Relaxed structures: P-3m1 Ti2O(0001) on Fm-3m Au(111)

7 cells of Ti2O(0001) on 7 of Au(111), with [5-1-40] along [2-31]; the film is strained by −1.4% and −1.4% in the plane and +1.0% along its normal. The learned potential PET-MAD placed the film on the substrate, for up to three pairs of terminations. DFT then relaxed up to 6 Å on each side of the interface, with the rest of the substrate held and the rest of the film rigid, and the same atoms of each slab alone.

The interface (35 Au, 21 O and 42 Ti atoms), relaxed in r2SCAN+rVV10:
98
Lattice="-1.4537 7.5535 0 -5.8147 -5.0357 0 0 0 38.4" pbc="T T F"
Au -5.813 -3.36 6.758
Au -4.359 -0.842 6.758
Au -1.452 -0.842 6.758
Au -5.813 1.676 6.758
Au -2.906 1.676 6.758
Au -4.359 4.194 6.758
Au -1.452 4.194 6.758
Au -4.361 -2.522 9.185
Au -5.814 -0.004 9.185
Au -2.907 -0.004 9.185
Au -4.361 2.514 9.185
Au -1.454 2.514 9.185
Au -2.907 5.032 9.185
Au -1.453 7.55 9.185
Au -5.815 -1.679 11.556
Au -2.907 -1.679 11.556
Au -4.361 0.839 11.556
Au -1.454 0.839 11.556
Au -5.815 3.357 11.556
Au -2.907 3.357 11.556
Au -1.454 5.875 11.556
Au -5.822 -3.357 13.909
Au -4.327 -0.848 13.913
Au -1.436 4.224 13.905
Au -1.436 -0.829 14.021
Au -5.779 1.658 13.975
Au -2.883 1.716 13.966
Au -4.377 4.2 13.972
Au -4.35 2.554 16.435
Au -2.496 -2.105 16.492
Au -2.05 0.757 16.494
Au -7.064 1.466 16.495
Au -5.161 -3.195 16.565
Au -4.786 -0.301 16.562
Au -1.66 3.616 16.567
Ti -4.147 -1.869 18.71
Ti -1.451 -0.799 18.698
Ti -6.439 -0.079 18.71
Ti -3.724 1.016 18.691
Ti -1.029 2.075 18.711
Ti -6.01 2.785 18.69
Ti -3.336 3.879 18.69
Ti -5.811 -1.637 20.915
Ti -3.111 -0.553 20.904
Ti -0.409 0.518 20.903
Ti -5.393 1.239 20.903
Ti -2.696 2.324 20.903
Ti -4.984 4.117 20.902
Ti -2.285 5.196 20.903
O -5.188 -3.198 22.232
O -2.49 -2.116 22.23
O -4.771 -0.317 22.233
O -2.072 0.762 22.23
O -7.057 1.479 22.23
O -4.358 2.56 22.23
O -1.66 3.639 22.232
Ti -4.149 -1.878 23.549
Ti -1.45 -0.798 23.549
Ti -6.434 -0.079 23.549
Ti -3.734 1 23.549
Ti -1.035 2.079 23.549
Ti -6.019 2.798 23.549
Ti -3.319 3.878 23.549
Ti -5.812 -1.637 25.775
Ti -3.112 -0.558 25.775
Ti -0.412 0.521 25.775
Ti -5.397 1.241 25.775
Ti -2.697 2.32 25.775
Ti -4.981 4.118 25.775
Ti -2.281 5.197 25.775
O -5.188 -3.196 27.091
O -2.488 -2.116 27.091
O -4.772 -0.318 27.091
O -2.072 0.761 27.091
O -7.056 1.481 27.091
O -4.357 2.56 27.091
O -1.657 3.639 27.091
Ti -4.149 -1.88 28.376
Ti -1.449 -0.801 28.376
Ti -6.433 -0.081 28.376
Ti -3.734 0.998 28.376
Ti -1.034 2.077 28.376
Ti -6.018 2.796 28.376
Ti -3.318 3.875 28.376
Ti -5.817 -1.639 30.728
Ti -3.117 -0.56 30.728
Ti -0.418 0.519 30.728
Ti -5.402 1.239 30.728
Ti -2.702 2.318 30.728
Ti -4.986 4.116 30.728
Ti -2.287 5.195 30.728
O -5.194 -3.197 31.633
O -2.495 -2.118 31.633
O -4.779 -0.319 31.633
O -2.079 0.76 31.633
O -7.063 1.479 31.633
O -4.364 2.558 31.633
O -1.664 3.637 31.633

The strained slab of P-3m1 Ti2O(0001) alone (21 O and 42 Ti atoms), relaxed in r2SCAN+rVV10:
63
Lattice="-1.4537 7.5535 0 -5.8147 -5.0357 0 0 0 26.88" pbc="T T F"
Ti -4.151 -1.881 6.988
Ti -1.452 -0.802 6.987
Ti -6.436 -0.082 6.987
Ti -3.736 0.997 6.989
Ti -1.037 2.077 6.988
Ti -6.021 2.794 6.988
Ti -3.321 3.874 6.988
Ti -5.813 -1.641 9.187
Ti -3.114 -0.562 9.187
Ti -0.414 0.517 9.186
Ti -5.398 1.237 9.187
Ti -2.698 2.316 9.187
Ti -4.982 4.114 9.187
Ti -2.283 5.193 9.187
O -5.19 -3.2 10.511
O -2.49 -2.121 10.511
O -4.775 -0.322 10.511
O -2.075 0.757 10.511
O -7.059 1.476 10.511
O -4.359 2.555 10.511
O -1.66 3.635 10.511
Ti -4.152 -1.882 11.833
Ti -1.452 -0.803 11.833
Ti -6.436 -0.083 11.833
Ti -3.737 0.996 11.833
Ti -1.037 2.075 11.833
Ti -6.021 2.794 11.833
Ti -3.321 3.873 11.833
Ti -5.815 -1.641 14.057
Ti -3.115 -0.562 14.057
Ti -0.415 0.517 14.057
Ti -5.399 1.236 14.057
Ti -2.7 2.315 14.057
Ti -4.984 4.114 14.057
Ti -2.284 5.193 14.057
O -5.19 -3.2 15.374
O -2.49 -2.121 15.374
O -4.775 -0.322 15.374
O -2.075 0.757 15.374
O -7.059 1.476 15.374
O -4.359 2.555 15.374
O -1.66 3.634 15.374
Ti -4.152 -1.885 16.659
Ti -1.452 -0.805 16.659
Ti -6.436 -0.086 16.659
Ti -3.736 0.993 16.659
Ti -1.037 2.072 16.659
Ti -6.021 2.792 16.659
Ti -3.321 3.871 16.659
Ti -5.82 -1.643 19.01
Ti -3.12 -0.564 19.01
Ti -0.42 0.515 19.01
Ti -5.404 1.234 19.01
Ti -2.705 2.313 19.01
Ti -4.989 4.112 19.01
Ti -2.289 5.191 19.01
O -5.197 -3.202 19.916
O -2.498 -2.123 19.916
O -4.782 -0.324 19.916
O -2.082 0.755 19.916
O -7.066 1.474 19.916
O -4.366 2.554 19.916
O -1.667 3.633 19.916
